Relaxed surfaces of Nb5Se8 (C2/m)

Miller indices refer to the conventional cell with roughly a = 27.4 Å, b = 3.4 Å, c = 6.1 Å, beta = 101.7°. A slab's termination, or an adsorbate's site, needn't be the most stable one. Unless it was free, the lattice is the bulk crystal's, which may come from another functional.

A (100) slab with O added as an adsorbate (10 Nb, 1 O and 16 Se atoms), relaxed in RPBE with the first 18 atoms held:
27
Lattice="6.0427 0 0 0.0001 6.8772 0 0 0 24.8731" pbc="T T F"
Se 4.11 0 6.095
Se 1.077 1.719 6.14
Se 4.11 3.439 6.095
Se 1.077 5.158 6.14
Nb 0.031 0 7.815
Nb 3.135 1.719 7.81
Nb 0.031 3.438 7.815
Nb 3.135 5.158 7.81
Se 4.068 0 9.544
Se 1.133 1.719 9.537
Se 4.068 3.439 9.544
Se 1.133 5.158 9.537
Nb 0 0 11.187
Nb 0 3.439 11.187
Se 1.975 0 12.829
Se 4.91 1.719 12.836
Se 1.975 3.439 12.829
Se 4.91 5.158 12.836
Nb 2.86 1.719 14.558
Nb -0.001 3.484 14.561
Nb 2.895 5.159 14.576
Nb 0.002 6.828 14.562
Se 4.965 1.718 16.153
Se 1.936 0 16.307
Se 1.934 3.44 16.305
Se 4.963 5.156 16.255
O 4.968 1.718 17.826

A (100) slab with O added as an adsorbate (10 Nb, 1 O and 16 Se atoms, net moment 0.1 μB), relaxed in RPBE with the first 18 atoms held:
27
Lattice="6.0427 0 0 0.0001 6.8772 0 0 0 24.8731" pbc="T T F"
Se 4.11 0 6.095
Se 1.077 1.719 6.14
Se 4.11 3.439 6.095
Se 1.077 5.158 6.14
Nb 0.031 0 7.815
Nb 3.135 1.719 7.81
Nb 0.031 3.438 7.815
Nb 3.135 5.158 7.81
Se 4.068 0 9.544
Se 1.133 1.719 9.537
Se 4.068 3.439 9.544
Se 1.133 5.158 9.537
Nb 0 0 11.187
Nb 0 3.439 11.187
Se 1.975 0 12.829
Se 4.91 1.719 12.836
Se 1.975 3.439 12.829
Se 4.91 5.158 12.836
Nb 5.994 0.029 14.534
Nb 2.93 1.695 14.549
Nb 2.858 5.199 14.559
Nb 0.033 3.407 14.652
Se 4.949 1.667 16.242
Se 1.846 0.019 16.283
Se 2.09 3.396 16.271
O 5.592 4.169 16.544
Se 4.66 5.696 16.468

A (100) slab with O added as an adsorbate (10 Nb, 1 O and 16 Se atoms, net moment 0.2 μB), relaxed in RPBE with the first 18 atoms held:
27
Lattice="6.0427 0 0 0.0001 6.8772 0 0 0 24.8731" pbc="T T F"
Se 4.11 0 6.095
Se 1.077 1.719 6.14
Se 4.11 3.439 6.095
Se 1.077 5.158 6.14
Nb 0.031 0 7.815
Nb 3.135 1.719 7.81
Nb 0.031 3.438 7.815
Nb 3.135 5.158 7.81
Se 4.068 0 9.544
Se 1.133 1.719 9.537
Se 4.068 3.439 9.544
Se 1.133 5.158 9.537
Nb 0 0 11.187
Nb 0 3.439 11.187
Se 1.975 0 12.829
Se 4.91 1.719 12.836
Se 1.975 3.439 12.829
Se 4.91 5.158 12.836
O 4.003 0 14.628
Nb 6.017 3.439 14.622
Nb 0.019 0 14.718
Nb 2.905 1.725 14.665
Nb 2.906 5.152 14.665
Se 5.043 1.833 16.391
Se 1.948 3.439 16.352
Se 5.043 5.045 16.391
Se 1.85 0 16.488

A (100) slab with CO added as an adsorbate (1 C, 10 Nb, 1 O and 16 Se atoms), relaxed in RPBE with the first 18 atoms held:
28
Lattice="6.0427 0 0 0.0001 6.8772 0 0 0 24.8731" pbc="T T F"
Se 4.11 0 6.095
Se 1.077 1.719 6.14
Se 4.11 3.439 6.095
Se 1.077 5.158 6.14
Nb 0.031 0 7.815
Nb 3.135 1.719 7.81
Nb 0.031 3.438 7.815
Nb 3.135 5.158 7.81
Se 4.068 0 9.544
Se 1.133 1.719 9.537
Se 4.068 3.439 9.544
Se 1.133 5.158 9.537
Nb 0 0 11.187
Nb 0 3.439 11.187
Se 1.975 0 12.829
Se 4.91 1.719 12.836
Se 1.975 3.439 12.829
Se 4.91 5.158 12.836
Nb 6.012 0 14.559
Nb 2.906 1.719 14.565
Nb 6.013 3.439 14.559
Nb 2.907 5.158 14.565
Se 4.966 1.719 16.233
Se 4.966 5.158 16.234
Se 1.932 0 16.28
Se 1.932 3.439 16.281
C 5.835 1.151 20.677
O 0.631 1.892 20.891

A (100) slab (10 Nb and 16 Se atoms), relaxed in RPBE with the first 18 atoms held:
26
Lattice="6.0427 0 0 0.0001 6.8772 0 0 0 24.8731" pbc="T T F"
Se 4.11 0 6.095
Se 1.077 1.719 6.14
Se 4.11 3.439 6.095
Se 1.077 5.158 6.14
Nb 0.031 0 7.815
Nb 3.135 1.719 7.81
Nb 0.031 3.438 7.815
Nb 3.135 5.158 7.81
Se 4.068 0 9.544
Se 1.133 1.719 9.537
Se 4.068 3.439 9.544
Se 1.133 5.158 9.537
Nb 0 0 11.187
Nb 0 3.439 11.187
Se 1.975 0 12.829
Se 4.91 1.719 12.836
Se 1.975 3.439 12.829
Se 4.91 5.158 12.836
Nb 6.012 0 14.559
Nb 2.906 1.719 14.565
Nb 6.013 3.439 14.559
Nb 2.907 5.158 14.565
Se 4.966 1.719 16.233
Se 4.966 5.158 16.234
Se 1.932 0 16.28
Se 1.932 3.439 16.281

A (100) slab with N added as an adsorbate (1 N, 10 Nb and 16 Se atoms), relaxed in RPBE with the first 18 atoms held:
27
Lattice="6.0427 0 0 0.0001 6.8772 0 0 0 24.8731" pbc="T T F"
Se 4.11 0 6.095
Se 1.077 1.719 6.14
Se 4.11 3.439 6.095
Se 1.077 5.158 6.14
Nb 0.031 0 7.815
Nb 3.135 1.719 7.81
Nb 0.031 3.438 7.815
Nb 3.135 5.158 7.81
Se 4.068 0 9.544
Se 1.133 1.719 9.537
Se 4.068 3.439 9.544
Se 1.133 5.158 9.537
Nb 0 0 11.187
Nb 0 3.439 11.187
Se 1.975 0 12.829
Se 4.91 1.719 12.836
Se 1.975 3.439 12.829
Se 4.91 5.158 12.836
Nb 5.984 0.015 14.546
Nb 5.984 3.423 14.547
Nb 2.937 1.719 14.585
Nb 2.911 5.158 14.599
Se 5.108 5.158 16.214
Se 4.951 1.719 16.273
Se 1.801 0.057 16.376
Se 1.802 3.383 16.375
N 2.651 5.159 16.697

A (100) slab with N added as an adsorbate (1 N, 10 Nb and 16 Se atoms), relaxed in RPBE with the first 18 atoms held:
27
Lattice="6.0427 0 0 0.0001 6.8772 0 0 0 24.8731" pbc="T T F"
Se 4.11 0 6.095
Se 1.077 1.719 6.14
Se 4.11 3.439 6.095
Se 1.077 5.158 6.14
Nb 0.031 0 7.815
Nb 3.135 1.719 7.81
Nb 0.031 3.438 7.815
Nb 3.135 5.158 7.81
Se 4.068 0 9.544
Se 1.133 1.719 9.537
Se 4.068 3.439 9.544
Se 1.133 5.158 9.537
Nb 0 0 11.187
Nb 0 3.439 11.187
Se 1.975 0 12.829
Se 4.91 1.719 12.836
Se 1.975 3.439 12.829
Se 4.91 5.158 12.836
Nb 6.008 3.439 14.631
Nb 0.038 0 14.722
Nb 2.903 1.697 14.677
Nb 2.903 5.18 14.677
N 4.052 0 14.783
Se 5.037 1.848 16.396
Se 1.952 3.439 16.362
Se 5.037 5.029 16.396
Se 1.836 0 16.52

A (100) slab with C added as an adsorbate (1 C, 10 Nb and 16 Se atoms, net moment 0.3 μB), relaxed in RPBE with the first 18 atoms held:
27
Lattice="6.0427 0 0 0.0001 6.8772 0 0 0 24.8731" pbc="T T F"
Se 4.11 0 6.095
Se 1.077 1.719 6.14
Se 4.11 3.439 6.095
Se 1.077 5.158 6.14
Nb 0.031 0 7.815
Nb 3.135 1.719 7.81
Nb 0.031 3.438 7.815
Nb 3.135 5.158 7.81
Se 4.068 0 9.544
Se 1.133 1.719 9.537
Se 4.068 3.439 9.544
Se 1.133 5.158 9.537
Nb 0 0 11.187
Nb 0 3.439 11.187
Se 1.975 0 12.829
Se 4.91 1.719 12.836
Se 1.975 3.439 12.829
Se 4.91 5.158 12.836
Nb 2.897 5.177 14.594
Nb 5.856 6.795 14.614
Nb 3.085 1.858 14.656
Nb 0.001 3.42 14.684
C 1.134 1.418 14.92
Se 1.896 0.085 16.315
Se 4.925 5.126 16.335
Se 4.924 1.748 16.442
Se 1.987 3.619 16.422

A (100) slab with H added as an adsorbate (1 H, 10 Nb and 16 Se atoms), relaxed in RPBE with the first 14 atoms held:
27
Lattice="6.0427 0 0 0.0001 6.8772 0 0 0 24.8731" pbc="T T F"
Se 4.11 0 6.095
Se 1.077 1.719 6.14
Se 4.11 3.439 6.095
Se 1.077 5.158 6.14
Nb 0.031 0 7.815
Nb 3.135 1.719 7.81
Nb 0.031 3.438 7.815
Nb 3.135 5.158 7.81
Se 4.068 0 9.544
Se 1.133 1.719 9.537
Se 4.068 3.439 9.544
Se 1.133 5.158 9.537
Nb 0 0 11.187
Nb 0 3.439 11.187
Se 1.993 0.005 12.888
Se 4.928 1.721 12.913
Se 1.976 3.445 12.904
Se 4.933 5.156 12.906
Nb 2.902 1.726 14.624
Nb 6.034 3.438 14.641
Nb 2.92 5.166 14.623
Nb 0.012 6.873 14.61
Se 4.968 5.199 16.298
Se 1.946 6.875 16.349
Se 4.905 1.582 16.368
Se 1.991 3.452 16.353
H 5.682 3.046 16.492

A (100) slab with H added as an adsorbate (1 H, 10 Nb and 16 Se atoms), relaxed in RPBE with the first 14 atoms held:
27
Lattice="6.0427 0 0 0.0001 6.8772 0 0 0 24.8731" pbc="T T F"
Se 4.11 0 6.095
Se 1.077 1.719 6.14
Se 4.11 3.439 6.095
Se 1.077 5.158 6.14
Nb 0.031 0 7.815
Nb 3.135 1.719 7.81
Nb 0.031 3.438 7.815
Nb 3.135 5.158 7.81
Se 4.068 0 9.544
Se 1.133 1.719 9.537
Se 4.068 3.439 9.544
Se 1.133 5.158 9.537
Nb 0 0 11.187
Nb 0 3.439 11.187
Se 2.004 0.005 12.868
Se 4.917 1.719 12.877
Se 2.003 3.433 12.868
Se 4.95 5.158 12.952
Nb 0.038 0.072 14.604
Nb 2.927 1.719 14.615
Nb 0.038 3.367 14.604
Nb 2.859 5.158 14.611
Se 4.99 5.158 16.143
Se 1.96 0.015 16.349
Se 4.985 1.719 16.3
Se 1.96 3.423 16.349
H 5.04 5.158 17.636

A (100) slab with H added as an adsorbate (1 H, 10 Nb and 16 Se atoms), relaxed in RPBE with the first 14 atoms held:
27
Lattice="6.0427 0 0 0.0001 6.8772 0 0 0 24.8731" pbc="T T F"
Se 4.11 0 6.095
Se 1.077 1.719 6.14
Se 4.11 3.439 6.095
Se 1.077 5.158 6.14
Nb 0.031 0 7.815
Nb 3.135 1.719 7.81
Nb 0.031 3.438 7.815
Nb 3.135 5.158 7.81
Se 4.068 0 9.544
Se 1.133 1.719 9.537
Se 4.068 3.439 9.544
Se 1.133 5.158 9.537
Nb 0 0 11.187
Nb 0 3.439 11.187
Se 4.856 1.719 12.854
Se 1.982 3.476 12.881
Se 4.923 5.158 12.898
Se 1.982 6.84 12.881
H 0.919 1.72 14.537
Nb 6.002 0.003 14.614
Nb 2.886 1.719 14.628
Nb 6.002 3.436 14.614
Nb 2.924 5.158 14.63
Se 4.922 1.719 16.311
Se 4.979 5.158 16.296
Se 1.935 3.462 16.362
Se 1.934 6.854 16.362

A (100) slab with S added as an adsorbate (10 Nb, 1 S and 16 Se atoms), relaxed in RPBE with the first 14 atoms held:
27
Lattice="6.0427 0 0 0.0001 6.8772 0 0 0 24.8731" pbc="T T F"
Se 4.11 0 6.095
Se 1.077 1.719 6.14
Se 4.11 3.439 6.095
Se 1.077 5.158 6.14
Nb 0.031 0 7.815
Nb 3.135 1.719 7.81
Nb 0.031 3.438 7.815
Nb 3.135 5.158 7.81
Se 4.068 0 9.544
Se 1.133 1.719 9.537
Se 4.068 3.439 9.544
Se 1.133 5.158 9.537
Nb 0 0 11.187
Nb 0 3.439 11.187
Se 1.986 0.001 12.861
Se 4.909 1.717 12.86
Se 1.986 3.432 12.861
Se 4.942 5.156 12.946
Nb 0.016 0.058 14.599
Nb 2.905 1.717 14.608
Nb 0.017 3.374 14.599
Nb 2.864 5.155 14.604
Se 4.981 5.154 16.217
Se 1.945 0.003 16.343
Se 4.973 1.716 16.29
Se 1.945 3.431 16.343
S 5.018 5.149 18.338

A (100) slab (10 Nb and 16 Se atoms), relaxed in RPBE with the first 14 atoms held:
26
Lattice="6.0427 0 0 0.0001 6.8772 0 0 0 24.8731" pbc="T T F"
Se 4.11 0 6.095
Se 1.077 1.719 6.14
Se 4.11 3.439 6.095
Se 1.077 5.158 6.14
Nb 0.031 0 7.815
Nb 3.135 1.719 7.81
Nb 0.031 3.438 7.815
Nb 3.135 5.158 7.81
Se 4.068 0 9.544
Se 1.133 1.719 9.537
Se 4.068 3.439 9.544
Se 1.133 5.158 9.537
Nb 0 0 11.187
Nb 0 3.439 11.187
Se 1.956 0.001 12.892
Se 4.912 1.72 12.884
Se 1.956 3.44 12.892
Se 4.911 5.158 12.883
Nb 5.998 0 14.608
Nb 2.903 1.72 14.613
Nb 5.999 3.44 14.608
Nb 2.903 5.159 14.614
Se 1.923 0.001 16.327
Se 4.957 1.72 16.283
Se 1.923 3.439 16.327
Se 4.958 5.159 16.284

A (100) slab with H added as an adsorbate (1 H, 10 Nb and 16 Se atoms), relaxed in RPBE with the first 18 atoms held:
27
Lattice="6.0427 0 0 0.0001 6.8772 0 0 0 24.8731" pbc="T T F"
Se 4.11 0 6.095
Se 1.077 1.719 6.14
Se 4.11 3.439 6.095
Se 1.077 5.158 6.14
Nb 0.031 0 7.815
Nb 3.135 1.719 7.81
Nb 0.031 3.438 7.815
Nb 3.135 5.158 7.81
Se 4.068 0 9.544
Se 1.133 1.719 9.537
Se 4.068 3.439 9.544
Se 1.133 5.158 9.537
Nb 0 0 11.187
Nb 0 3.439 11.187
Se 1.975 0 12.829
Se 4.91 1.719 12.836
Se 1.975 3.439 12.829
Se 4.91 5.158 12.836
Nb 2.89 1.723 14.563
Nb 6.023 3.437 14.576
Nb 2.906 5.161 14.562
Nb 6.038 6.872 14.553
Se 4.955 5.194 16.237
Se 4.89 1.579 16.308
Se 1.976 3.448 16.29
Se 1.934 6.872 16.288
H 5.665 3.042 16.429

A (100) slab with H added as an adsorbate (1 H, 10 Nb and 16 Se atoms), relaxed in RPBE with the first 18 atoms held:
27
Lattice="6.0427 0 0 0.0001 6.8772 0 0 0 24.8731" pbc="T T F"
Se 4.11 0 6.095
Se 1.077 1.719 6.14
Se 4.11 3.439 6.095
Se 1.077 5.158 6.14
Nb 0.031 0 7.815
Nb 3.135 1.719 7.81
Nb 0.031 3.438 7.815
Nb 3.135 5.158 7.81
Se 4.068 0 9.544
Se 1.133 1.719 9.537
Se 4.068 3.439 9.544
Se 1.133 5.158 9.537
Nb 0 0 11.187
Nb 0 3.439 11.187
Se 1.975 0 12.829
Se 4.91 1.719 12.836
Se 1.975 3.439 12.829
Se 4.91 5.158 12.836
Nb 6.039 0 14.557
Nb 2.897 1.716 14.563
Nb 6.022 3.439 14.574
Nb 2.897 5.161 14.563
Se 1.936 0 16.292
Se 4.924 1.649 16.274
Se 1.966 3.439 16.283
Se 4.924 5.229 16.274
H 5.464 3.439 16.395

A (100) slab with H added as an adsorbate (1 H, 10 Nb and 16 Se atoms), relaxed in RPBE with the first 18 atoms held:
27
Lattice="6.0427 0 0 0.0001 6.8772 0 0 0 24.8731" pbc="T T F"
Se 4.11 0 6.095
Se 1.077 1.719 6.14
Se 4.11 3.439 6.095
Se 1.077 5.158 6.14
Nb 0.031 0 7.815
Nb 3.135 1.719 7.81
Nb 0.031 3.438 7.815
Nb 3.135 5.158 7.81
Se 4.068 0 9.544
Se 1.133 1.719 9.537
Se 4.068 3.439 9.544
Se 1.133 5.158 9.537
Nb 0 0 11.187
Nb 0 3.439 11.187
Se 1.975 0 12.829
Se 4.91 1.719 12.836
Se 1.975 3.439 12.829
Se 4.91 5.158 12.836
H 0.93 1.72 14.523
Nb 2.899 1.719 14.591
Nb 6.012 3.445 14.582
Nb 2.917 5.158 14.572
Nb 6.012 6.871 14.582
Se 4.936 1.719 16.276
Se 1.946 3.466 16.321
Se 4.97 5.158 16.255
Se 1.946 6.85 16.321

A (100) slab with OH added as an adsorbate (1 H, 10 Nb, 1 O and 16 Se atoms), relaxed in RPBE with the first 18 atoms held:
28
Lattice="6.0427 0 0 0.0001 6.8772 0 0 0 24.8731" pbc="T T F"
Se 4.11 0 6.095
Se 1.077 1.719 6.14
Se 4.11 3.439 6.095
Se 1.077 5.158 6.14
Nb 0.031 0 7.815
Nb 3.135 1.719 7.81
Nb 0.031 3.438 7.815
Nb 3.135 5.158 7.81
Se 4.068 0 9.544
Se 1.133 1.719 9.537
Se 4.068 3.439 9.544
Se 1.133 5.158 9.537
Nb 0 0 11.187
Nb 0 3.439 11.187
Se 1.975 0 12.829
Se 4.91 1.719 12.836
Se 1.975 3.439 12.829
Se 4.91 5.158 12.836
Nb -0.001 0.054 14.561
Nb 2.906 1.72 14.575
Nb 0.005 3.384 14.564
Nb 2.852 5.16 14.572
Se 4.958 5.16 16.071
Se 1.936 0.017 16.306
Se 4.957 1.722 16.252
Se 1.934 3.421 16.307
O 4.928 5.182 17.937
H 5.698 5.728 18.192

A (100) slab with OH added as an adsorbate (1 H, 10 Nb, 1 O and 16 Se atoms, net moment 0.2 μB), relaxed in RPBE with the first 18 atoms held:
28
Lattice="6.0427 0 0 0.0001 6.8772 0 0 0 24.8731" pbc="T T F"
Se 4.11 0 6.095
Se 1.077 1.719 6.14
Se 4.11 3.439 6.095
Se 1.077 5.158 6.14
Nb 0.031 0 7.815
Nb 3.135 1.719 7.81
Nb 0.031 3.438 7.815
Nb 3.135 5.158 7.81
Se 4.068 0 9.544
Se 1.133 1.719 9.537
Se 4.068 3.439 9.544
Se 1.133 5.158 9.537
Nb 0 0 11.187
Nb 0 3.439 11.187
Se 1.975 0 12.829
Se 4.91 1.719 12.836
Se 1.975 3.439 12.829
Se 4.91 5.158 12.836
Nb 2.84 1.818 14.646
Nb 6.04 3.439 14.603
Nb 2.84 5.059 14.646
Nb 0.091 0 14.679
O 3.962 0 14.716
H 4.011 6.876 15.714
Se 5.055 1.858 16.39
Se 1.91 3.439 16.392
Se 5.055 5.02 16.391
Se 1.816 0 16.5

A (100) slab with Cl added as an adsorbate (1 Cl, 10 Nb and 16 Se atoms), relaxed in RPBE with the first 14 atoms held:
27
Lattice="6.0427 0 0 0.0001 6.8772 0 0 0 24.8731" pbc="T T F"
Se 4.11 0 6.095
Se 1.077 1.719 6.14
Se 4.11 3.439 6.095
Se 1.077 5.158 6.14
Nb 0.031 0 7.815
Nb 3.135 1.719 7.81
Nb 0.031 3.438 7.815
Nb 3.135 5.158 7.81
Se 4.068 0 9.544
Se 1.133 1.719 9.537
Se 4.068 3.439 9.544
Se 1.133 5.158 9.537
Nb 0 0 11.187
Nb 0 3.439 11.187
Se 1.99 0.006 12.889
Se 4.921 1.719 12.889
Se 1.99 3.433 12.889
Se 4.94 5.158 12.926
Nb 0.01 0.043 14.631
Nb 2.926 1.719 14.632
Nb 0.01 3.396 14.63
Nb 2.874 5.158 14.635
Se 4.97 5.158 16.166
Se 4.971 1.72 16.305
Se 1.949 0.021 16.358
Se 1.949 3.418 16.358
Cl 5.029 5.153 18.481

A (100) slab with N added as an adsorbate (1 N, 10 Nb and 16 Se atoms), relaxed in RPBE with the first 14 atoms held:
27
Lattice="6.0427 0 0 0.0001 6.8772 0 0 0 24.8731" pbc="T T F"
Se 4.11 0 6.095
Se 1.077 1.719 6.14
Se 4.11 3.439 6.095
Se 1.077 5.158 6.14
Nb 0.031 0 7.815
Nb 3.135 1.719 7.81
Nb 0.031 3.438 7.815
Nb 3.135 5.158 7.81
Se 4.068 0 9.544
Se 1.133 1.719 9.537
Se 4.068 3.439 9.544
Se 1.133 5.158 9.537
Nb 0 0 11.187
Nb 0 3.439 11.187
Se 4.88 1.72 12.854
Se 4.913 5.158 12.919
Se 1.973 3.441 12.96
Se 1.973 6.875 12.96
Nb 5.963 0.024 14.616
Nb 5.964 3.414 14.617
Nb 2.949 1.72 14.671
Nb 2.916 5.158 14.699
Se 5.102 5.158 16.287
Se 4.949 1.719 16.354
Se 1.788 0.053 16.452
Se 1.788 3.386 16.453
N 2.633 5.159 16.799

A (100) slab with N added as an adsorbate (1 N, 10 Nb and 16 Se atoms, net moment 0.1 μB), relaxed in RPBE with the first 14 atoms held:
27
Lattice="6.0427 0 0 0.0001 6.8772 0 0 0 24.8731" pbc="T T F"
Se 4.11 0 6.095
Se 1.077 1.719 6.14
Se 4.11 3.439 6.095
Se 1.077 5.158 6.14
Nb 0.031 0 7.815
Nb 3.135 1.719 7.81
Nb 0.031 3.438 7.815
Nb 3.135 5.158 7.81
Se 4.068 0 9.544
Se 1.133 1.719 9.537
Se 4.068 3.439 9.544
Se 1.133 5.158 9.537
Nb 0 0 11.187
Nb 0 3.439 11.187
Se 2.013 0 12.795
Se 4.953 1.729 12.851
Se 4.953 5.148 12.851
Se 1.906 3.439 13.045
Nb 0.004 0 14.546
Nb 2.957 1.598 14.592
Nb 2.957 5.279 14.592
Nb 0.202 3.439 15.168
Se 1.912 0 16.336
Se 4.901 1.5 16.304
Se 4.901 5.377 16.304
Se 2.551 3.439 16.468
N 0.724 3.439 16.948

A (100) slab with N added as an adsorbate (1 N, 10 Nb and 16 Se atoms), relaxed in RPBE with the first 14 atoms held:
27
Lattice="6.0427 0 0 0.0001 6.8772 0 0 0 24.8731" pbc="T T F"
Se 4.11 0 6.095
Se 1.077 1.719 6.14
Se 4.11 3.439 6.095
Se 1.077 5.158 6.14
Nb 0.031 0 7.815
Nb 3.135 1.719 7.81
Nb 0.031 3.438 7.815
Nb 3.135 5.158 7.81
Se 4.068 0 9.544
Se 1.133 1.719 9.537
Se 4.068 3.439 9.544
Se 1.133 5.158 9.537
Nb 0 0 11.187
Nb 0 3.439 11.187
Se 4.884 1.654 12.79
Se 4.884 5.223 12.79
Se 1.847 3.439 12.88
Se 1.914 0 13.009
Nb 5.931 0 14.703
Nb 2.869 1.773 14.736
N 4.016 3.439 14.705
Nb 2.869 5.104 14.736
Nb 6 3.439 14.776
Se 1.907 0 16.414
Se 4.988 1.609 16.465
Se 4.988 5.268 16.465
Se 1.796 3.439 16.569
